Relaxed crystal structures

CuFeO3 (Cmmm), relaxed in r2SCAN+U:
{"group": "Cmmm", "cell": {"a": 7.536, "b": 9.467, "c": 2.924}, "sites": [["Cu", "2a", 0, 0, 0], ["Cu", "2b", 0.5, 0, 0], ["Fe", "4f", 0.25, 0.25, 0.5], ["O", "8p", 0.1706, 0.1344, 0], ["O", "4j", 0, 0.3713, 0.5]]}
